Relaxed structures from a DFT study of Si on Ga's site at the As core of the 30° Shockley partial in GaAs (F-43m)

They can include metastable forms and reference structures, such as a clean host or a free molecule. Learned potentials proposed many of the starting structures, and made any amorphous part.

The defect in the dipole's cell (As288Ga287Si, charge -1), relaxed in r2SCAN:
576
Lattice="21.4436 -19.6645 0.9696 20.3312 19.6645 -0.8532 0 0 16.0337" pbc="T T T"
As 12.498 9.405 -0.358
Ga 28.728 10.238 -0.29
As 17.194 6.13 -0.183
As 24.154 6.127 -0.151
Ga 26.459 6.945 -0.205
As 19.495 9.398 -0.162
As 26.431 9.399 -0.21
Ga 14.831 10.215 -0.231
Ga 21.812 10.216 -0.156
As 14.858 12.676 -0.203
Ga 24.136 13.498 -0.153
As 21.913 2.853 -0.072
Ga 17.247 3.676 -0.117
Ga 24.217 3.674 -0.098
Ga 19.514 6.943 -0.15
As 21.823 12.672 -0.12
Ga 17.19 13.488 -0.129
As 24.193 15.951 -0.064
Ga 15.112 0.403 0.036
Ga 22.025 0.4 0.046
As 17.254 15.943 -0.042
Ga 19.586 16.777 -0.013
As 12.833 -0.424 0.112
Ga 26.86 -2.859 0.237
Ga 12.942 -2.86 0.287
As 29.296 -6.941 0.403
As 31.643 -3.587 0.396
Ga 10.695 -6.188 0.464
Ga 31.624 -6.07 0.497
As 10.642 -3.736 0.487
As 8.392 -6.99 0.586
Ga 6.166 -2.847 0.705
Ga 33.999 -2.808 0.863
As 6.266 -0.396 0.898
Ga 3.993 0.425 0.945
As 41.205 -0.424 1.117
Ga 38.922 0.413 1.171
As 4.236 2.878 1.21
As 34.158 -0.365 1.283
Ga 6.607 3.653 1.289
As 6.648 6.122 1.384
Ga 34.488 3.748 1.507
As 34.528 6.19 1.536
Ga 8.99 6.919 1.558
Ga 11.33 10.251 1.619
As 11.392 2.761 1.699
As 32.188 2.997 1.675
As 13.678 6.109 1.724
Ga 29.909 7.002 1.67
As 29.891 9.443 1.691
Ga 13.708 3.641 1.8
Ga 27.678 3.681 1.849
As 27.623 6.139 1.79
Ga 16.006 6.933 1.805
As 16 9.395 1.786
As 22.971 9.4 1.844
Ga 18.326 10.211 1.839
Ga 25.282 10.219 1.805
As 25.283 12.677 1.837
As 9.44 -0.674 1.882
As 18.429 2.858 1.908
As 25.382 2.857 1.91
Ga 20.741 3.672 1.919
As 20.682 6.126 1.862
Ga 22.995 6.944 1.853
As 18.346 12.67 1.876
Ga 20.668 13.492 1.894
As 23.219 -0.421 2.046
As 30.041 -0.409 1.953
Ga 25.519 0.403 2.008
As 20.726 15.948 1.979
Ga 23.046 16.788 1.955
As 16.245 -0.411 2.083
Ga 11.624 0.318 2.113
Ga 18.549 0.407 2.054
As 18.728 -16.788 2.213
Ga 21.043 -15.959 2.182
As 21.042 -3.686 2.187
Ga 16.396 -2.86 2.202
Ga 23.354 -2.872 2.191
As 21.109 -13.503 2.256
Ga 16.5 -12.668 2.312
Ga 23.431 -12.686 2.269
As 16.505 -10.218 2.332
As 23.452 -10.229 2.293
Ga 18.814 -9.405 2.291
Ga 25.78 -9.421 2.338
As 18.791 -6.953 2.269
As 25.77 -6.962 2.308
Ga 14.154 -6.143 2.338
Ga 21.103 -6.138 2.256
As 14.1 -3.691 2.281
As 28.052 -3.681 2.285
Ga 30.372 -2.823 2.321
Ga 11.87 -9.418 2.448
Ga 28.095 -6.139 2.38
Ga 32.166 0.656 2.377
As 30.453 -10.265 2.487
As 11.851 -6.967 2.459
As 32.794 -6.936 2.537
Si 9.54 -2.903 2.471
Ga 7.267 -6.195 2.619
As 7.312 -3.73 2.682
Ga 35.136 -6.15 2.759
As 35.191 -3.692 2.846
Ga 37.548 -2.891 2.941
As 2.864 -0.414 2.959
Ga 0.571 0.418 3.031
Ga 7.527 0.359 2.953
As 37.781 -0.437 3.155
Ga 35.501 0.365 3.25
As 7.788 2.809 3.309
As 35.616 2.854 3.461
Ga 10.155 3.577 3.62
As 10.163 6.066 3.601
Ga 33.377 7 3.554
Ga 31.083 3.85 3.689
As 31.05 6.266 3.678
Ga 12.489 6.924 3.7
As 12.496 9.402 3.651
Ga 28.737 10.219 3.721
As 14.921 2.847 3.844
As 28.841 2.863 3.841
As 17.188 6.123 3.826
Ga 26.464 6.95 3.8
As 19.492 9.394 3.845
As 26.432 9.401 3.799
Ga 14.827 10.218 3.777
As 14.85 12.682 3.807
As 21.915 2.853 3.932
Ga 17.244 3.668 3.893
Ga 24.217 3.671 3.908
As 24.159 6.126 3.854
Ga 19.51 6.938 3.858
Ga 21.81 10.213 3.852
As 21.823 12.67 3.887
Ga 17.183 13.489 3.883
Ga 24.138 13.492 3.862
As 24.194 15.949 3.929
As 19.755 -0.417 4.05
Ga 22.052 0.401 4.035
Ga 28.912 0.381 3.978
As 17.241 15.946 3.977
Ga 19.572 16.778 3.997
As 26.628 -0.423 4.054
Ga 15.058 0.402 4.082
As 22.19 -16.783 4.178
Ga 17.578 -15.965 4.234
Ga 24.524 -15.959 4.188
As 17.569 -3.687 4.203
As 24.532 -3.695 4.218
Ga 19.872 -2.868 4.178
As 12.744 -0.427 4.195
As 17.641 -13.506 4.299
As 24.59 -13.502 4.275
Ga 19.953 -12.685 4.267
Ga 26.927 -12.697 4.341
As 19.969 -10.229 4.291
Ga 15.349 -9.407 4.344
Ga 22.286 -9.413 4.293
As 15.325 -6.959 4.326
As 22.269 -6.958 4.27
Ga 17.63 -6.138 4.271
Ga 24.59 -6.149 4.296
Ga 12.937 -2.865 4.276
Ga 26.849 -2.868 4.253
As 13.045 -10.226 4.422
As 26.954 -10.232 4.358
As 29.299 -6.938 4.411
As 31.658 -3.585 4.401
Ga 29.288 -9.413 4.464
Ga 10.675 -6.165 4.47
Ga 31.629 -6.069 4.502
As 10.619 -3.679 4.465
As 8.388 -6.999 4.614
Ga 6.178 -2.88 4.759
Ga 34.037 -2.846 4.856
As 6.335 -0.429 4.934
Ga 32.248 0.652 4.86
Ga 4.038 0.422 4.976
As 41.163 -0.421 5.128
Ga 38.872 0.414 5.203
As 4.242 2.878 5.22
As 34.369 -0.431 5.277
Ga 6.599 3.672 5.293
As 6.646 6.134 5.386
Ga 34.509 3.754 5.481
As 34.535 6.194 5.535
As 32.225 2.977 5.638
Ga 8.989 6.922 5.567
Ga 11.329 10.252 5.627
As 11.38 2.779 5.721
As 13.676 6.108 5.736
Ga 29.904 7.006 5.711
As 29.892 9.442 5.716
Ga 13.717 3.641 5.816
Ga 27.669 3.684 5.827
As 27.617 6.14 5.798
Ga 16.006 6.932 5.814
As 15.998 9.393 5.791
Ga 18.325 10.207 5.846
Ga 25.271 10.2 5.817
As 30.238 -0.351 5.948
As 18.438 2.855 5.913
As 25.375 2.855 5.918
Ga 20.747 3.67 5.926
As 20.682 6.123 5.868
Ga 22.993 6.936 5.858
As 22.962 9.388 5.852
As 25.26 12.649 5.855
As 18.346 12.664 5.881
Ga 20.667 13.488 5.9
Ga 18.597 0.406 6.037
Ga 25.483 0.401 6.042
As 20.724 15.944 5.978
Ga 23.044 16.784 5.96
As 16.309 -0.423 6.052
As 23.195 -0.425 6.065
As 18.717 -16.786 6.225
Ga 21.037 -15.958 6.193
As 21.04 -3.688 6.196
Ga 16.401 -2.874 6.196
Ga 23.351 -2.875 6.2
As 21.104 -13.502 6.265
Ga 16.505 -12.666 6.316
Ga 23.428 -12.682 6.278
As 16.506 -10.217 6.339
As 23.453 -10.225 6.302
Ga 18.814 -9.405 6.298
As 18.79 -6.953 6.278
As 25.777 -6.953 6.318
Ga 14.165 -6.161 6.335
Ga 21.101 -6.14 6.265
As 14.104 -3.712 6.264
As 28.074 -3.661 6.29
Ga 30.4 -2.785 6.32
Ga 11.618 0.372 6.263
Ga 11.878 -9.444 6.435
Ga 25.782 -9.414 6.35
As 11.869 -7.003 6.427
Ga 28.105 -6.124 6.387
As 30.452 -10.263 6.496
As 32.79 -6.935 6.548
Ga 7.232 -6.213 6.645
Ga 9.509 -2.985 6.624
As 7.225 -3.777 6.737
Ga 35.13 -6.149 6.777
As 35.174 -3.689 6.879
As 2.843 -0.415 6.948
Ga 37.525 -2.877 6.958
Ga 0.562 0.42 7.012
Ga 7.342 0.426 7.026
As 37.696 -0.416 7.198
As 9.521 -0.61 7.29
Ga 35.404 0.447 7.333
As 7.757 2.849 7.324
As 35.595 2.907 7.481
Ga 10.153 3.59 7.649
As 10.156 6.075 7.613
Ga 33.375 6.985 7.56
Ga 31.083 3.728 7.676
As 31.07 6.179 7.678
Ga 12.488 6.927 7.712
As 12.495 9.403 7.659
Ga 28.726 10.227 7.734
As 28.811 2.884 7.84
As 17.196 6.131 7.834
Ga 26.458 6.938 7.812
As 26.429 9.389 7.81
Ga 14.829 10.213 7.785
As 14.855 12.674 7.812
Ga 28.995 0.439 7.913
As 14.95 2.849 7.851
As 21.916 2.851 7.942
Ga 17.261 3.678 7.897
Ga 24.219 3.671 7.918
As 24.153 6.123 7.865
Ga 19.516 6.941 7.866
As 19.49 9.395 7.855
Ga 21.806 10.209 7.862
As 21.809 12.663 7.899
Ga 17.186 13.487 7.886
Ga 24.119 13.483 7.875
As 26.695 -0.411 8.033
As 17.248 15.942 7.971
As 24.143 15.935 7.953
Ga 19.577 16.777 7.999
As 12.967 -0.459 8.145
As 19.745 -0.418 8.067
Ga 15.213 0.409 8.058
Ga 22.038 0.398 8.055
As 22.189 -16.783 8.184
Ga 17.576 -15.956 8.249
Ga 24.522 -15.957 8.201
As 17.564 -3.691 8.21
As 24.538 -3.687 8.226
Ga 19.867 -2.869 8.185
As 17.637 -13.498 8.31
As 24.588 -13.501 8.281
Ga 19.95 -12.681 8.278
As 19.968 -10.224 8.301
Ga 22.286 -9.409 8.302
As 15.321 -6.966 8.337
As 22.271 -6.954 8.279
Ga 17.625 -6.142 8.28
Ga 24.593 -6.143 8.305
Ga 12.988 -2.918 8.292
Ga 26.858 -2.86 8.254
Ga 26.927 -12.704 8.355
As 13.037 -10.236 8.431
As 26.954 -10.237 8.368
Ga 15.343 -9.416 8.353
As 29.295 -6.939 8.421
As 31.643 -3.586 8.413
Ga 29.286 -9.414 8.473
Ga 10.732 -6.301 8.476
Ga 31.624 -6.068 8.513
As 10.757 -3.894 8.475
As 8.396 -7.005 8.622
Ga 6.107 -2.888 8.767
Ga 34 -2.807 8.879
As 6.151 -0.426 8.958
Ga 3.908 0.436 9.008
As 41.186 -0.423 9.119
Ga 38.908 0.415 9.178
As 4.221 2.881 9.239
As 34.16 -0.364 9.297
Ga 6.593 3.665 9.331
As 6.642 6.129 9.408
Ga 34.486 3.752 9.526
As 34.524 6.195 9.556
Ga 8.986 6.922 9.584
Ga 11.329 10.252 9.637
As 11.431 2.798 9.712
As 32.188 2.997 9.693
As 13.691 6.126 9.74
Ga 29.907 6.995 9.689
As 29.895 9.432 9.711
As 9.585 -0.631 9.849
Ga 13.745 3.666 9.818
As 27.621 6.134 9.808
Ga 16.017 6.943 9.823
As 16.001 9.401 9.803
Ga 25.274 10.208 9.823
As 18.441 2.858 9.924
As 25.38 2.855 9.927
Ga 20.749 3.673 9.934
Ga 27.677 3.678 9.867
As 20.684 6.126 9.878
Ga 22.994 6.939 9.87
As 22.965 9.392 9.861
Ga 18.326 10.213 9.857
As 18.339 12.669 9.893
As 25.27 12.657 9.857
Ga 20.658 13.488 9.913
As 30.04 -0.408 9.972
Ga 25.517 0.401 10.027
As 20.701 15.942 9.997
Ga 23.013 16.78 9.981
As 16.325 -0.42 10.092
As 23.217 -0.421 10.066
Ga 11.783 0.379 10.098
Ga 18.605 0.409 10.067
As 18.723 -16.786 10.229
Ga 21.037 -15.956 10.201
As 21.037 -3.685 10.206
Ga 16.419 -2.872 10.216
Ga 23.351 -2.872 10.209
As 21.104 -13.5 10.273
Ga 16.497 -12.667 10.331
Ga 23.427 -12.684 10.287
As 23.45 -10.227 10.311
Ga 18.81 -9.404 10.309
As 18.787 -6.951 10.289
As 25.768 -6.961 10.327
Ga 21.1 -6.138 10.274
As 14.134 -3.716 10.299
As 28.051 -3.68 10.302
Ga 30.372 -2.822 10.338
As 16.5 -10.216 10.352
Ga 25.778 -9.42 10.36
Ga 14.168 -6.164 10.352
Ga 28.094 -6.138 10.398
Ga 32.167 0.656 10.394
As 30.451 -10.263 10.505
Ga 11.887 -9.464 10.465
As 11.885 -7.035 10.475
Ga 9.582 -3.025 10.45
As 32.794 -6.935 10.554
Ga 7.24 -6.185 10.643
As 7.26 -3.746 10.712
Ga 35.136 -6.15 10.776
As 35.191 -3.692 10.862
Ga 7.491 0.36 10.914
Ga 37.548 -2.89 10.959
As 2.777 -0.421 10.986
Ga 0.511 0.423 11.048
As 37.78 -0.436 11.171
Ga 35.5 0.367 11.267
As 7.811 2.799 11.319
As 35.613 2.857 11.479
As 10.168 6.065 11.616
Ga 33.377 7.002 11.584
Ga 10.187 3.574 11.654
Ga 31.082 3.85 11.708
As 31.05 6.265 11.698
Ga 12.493 6.93 11.718
As 12.497 9.406 11.667
Ga 28.736 10.229 11.734
As 17.197 6.13 11.842
Ga 26.464 6.949 11.818
As 26.433 9.399 11.815
Ga 14.828 10.221 11.795
As 14.849 12.684 11.825
As 14.944 2.854 11.86
As 28.84 2.863 11.86
Ga 17.258 3.676 11.907
Ga 24.217 3.671 11.926
As 24.159 6.125 11.872
Ga 19.515 6.942 11.875
As 19.493 9.396 11.862
Ga 21.809 10.213 11.869
As 21.816 12.667 11.904
Ga 17.181 13.49 11.902
Ga 24.127 13.492 11.875
As 24.17 15.944 11.948
Ga 28.911 0.381 11.997
As 21.915 2.853 11.951
As 17.238 15.946 11.997
Ga 19.568 16.778 12.022
As 12.863 -0.434 12.149
As 19.76 -0.415 12.084
As 26.626 -0.422 12.074
Ga 15.134 0.406 12.06
Ga 22.055 0.401 12.062
As 22.177 -16.782 12.197
Ga 24.513 -15.954 12.218
As 17.567 -3.686 12.235
As 24.529 -3.694 12.237
Ga 19.87 -2.867 12.202
Ga 17.575 -15.962 12.252
As 17.638 -13.503 12.318
As 24.584 -13.498 12.293
Ga 19.95 -12.683 12.286
As 19.965 -10.226 12.31
Ga 22.283 -9.411 12.311
As 22.266 -6.956 12.288
Ga 17.627 -6.137 12.295
Ga 24.587 -6.148 12.315
Ga 12.954 -2.888 12.283
Ga 26.847 -2.867 12.271
Ga 26.925 -12.702 12.372
As 26.954 -10.235 12.379
Ga 15.346 -9.405 12.369
As 15.323 -6.957 12.357
As 29.299 -6.938 12.429
As 31.658 -3.585 12.418
As 13.044 -10.225 12.464
Ga 29.288 -9.414 12.484
Ga 10.712 -6.2 12.466
Ga 31.629 -6.069 12.52
As 10.694 -3.771 12.484
As 8.4 -6.995 12.619
Ga 6.141 -2.865 12.747
Ga 34.039 -2.846 12.873
As 6.256 -0.413 12.91
Ga 32.251 0.651 12.878
Ga 3.988 0.418 12.965
As 41.145 -0.422 13.16
Ga 38.86 0.414 13.228
As 4.238 2.871 13.234
As 34.372 -0.431 13.296
Ga 6.615 3.632 13.321
As 6.652 6.108 13.404
Ga 34.508 3.754 13.503
As 34.535 6.195 13.562
Ga 8.991 6.914 13.585
Ga 11.328 10.25 13.645
As 9.437 -0.566 13.727
As 11.422 2.788 13.727
As 32.226 2.976 13.656
As 13.689 6.124 13.749
Ga 29.904 7.011 13.728
As 29.891 9.448 13.731
Ga 13.729 3.661 13.826
Ga 27.669 3.686 13.846
As 27.618 6.143 13.817
Ga 16.014 6.943 13.83
As 16.004 9.401 13.809
Ga 25.275 10.211 13.829
As 18.435 2.858 13.934
As 25.374 2.857 13.937
Ga 20.745 3.671 13.945
As 20.683 6.125 13.887
Ga 22.995 6.94 13.876
As 22.966 9.393 13.868
Ga 18.329 10.213 13.864
As 18.349 12.668 13.9
As 25.271 12.661 13.862
Ga 20.669 13.491 13.919
As 30.24 -0.352 13.966
As 20.73 15.945 14.003
Ga 23.051 16.784 13.982
As 16.29 -0.415 14.087
As 23.192 -0.423 14.092
Ga 11.611 0.341 14.121
Ga 18.582 0.407 14.068
Ga 25.481 0.403 14.064
As 18.712 -16.787 14.243
Ga 21.031 -15.957 14.213
As 21.037 -3.686 14.22
Ga 16.39 -2.865 14.229
Ga 23.349 -2.873 14.221
As 21.103 -13.5 14.283
Ga 16.504 -12.664 14.337
Ga 23.426 -12.68 14.298
As 23.452 -10.223 14.319
Ga 18.813 -9.402 14.32
As 18.787 -6.951 14.302
As 25.777 -6.953 14.335
Ga 21.099 -6.139 14.286
As 14.091 -3.694 14.308
As 28.074 -3.661 14.306
Ga 30.4 -2.785 14.337
As 16.504 -10.214 14.363
Ga 25.782 -9.414 14.368
Ga 14.155 -6.142 14.362
Ga 28.106 -6.124 14.404
As 30.452 -10.269 14.512
Ga 11.873 -9.419 14.477
As 11.857 -6.974 14.476
Ga 9.518 -2.843 14.482
As 32.79 -6.936 14.565
Ga 7.24 -6.175 14.638
As 7.256 -3.74 14.71
Ga 35.13 -6.149 14.796
As 35.175 -3.689 14.899
Ga 37.526 -2.878 14.98
As 2.841 -0.416 14.964
Ga 0.564 0.42 15.037
Ga 7.572 0.35 14.966
As 37.699 -0.418 15.227
As 7.796 2.808 15.342
Ga 35.406 0.444 15.355
As 35.597 2.903 15.499
Ga 10.163 3.58 15.648
As 10.166 6.069 15.626
Ga 33.373 6.995 15.585
Ga 31.084 3.731 15.693
As 31.07 6.183 15.695
Ga 12.491 6.929 15.725
Ga 28.997 0.441 15.929
As 14.933 2.851 15.867
As 28.812 2.886 15.857
As 26.698 -0.41 16.05
As 19.725 -0.415 16.098
As 22.192 -16.783 16.199
Ga 24.527 -15.958 16.212
As 17.557 -3.683 16.239
As 24.541 -3.687 16.242
Ga 19.862 -2.866 16.209
Ga 17.577 -15.958 16.268
As 17.639 -13.5 16.328
As 24.591 -13.501 16.296
Ga 19.952 -12.682 16.296
As 19.971 -10.226 16.318
Ga 22.288 -9.41 16.32
As 22.273 -6.955 16.296
Ga 17.62 -6.135 16.304
Ga 24.594 -6.142 16.321
Ga 26.933 -12.711 16.367
As 26.956 -10.242 16.382
Ga 15.34 -9.405 16.376
As 15.313 -6.954 16.362
As 13.032 -10.221 16.463
Ga 29.288 -9.417 16.488
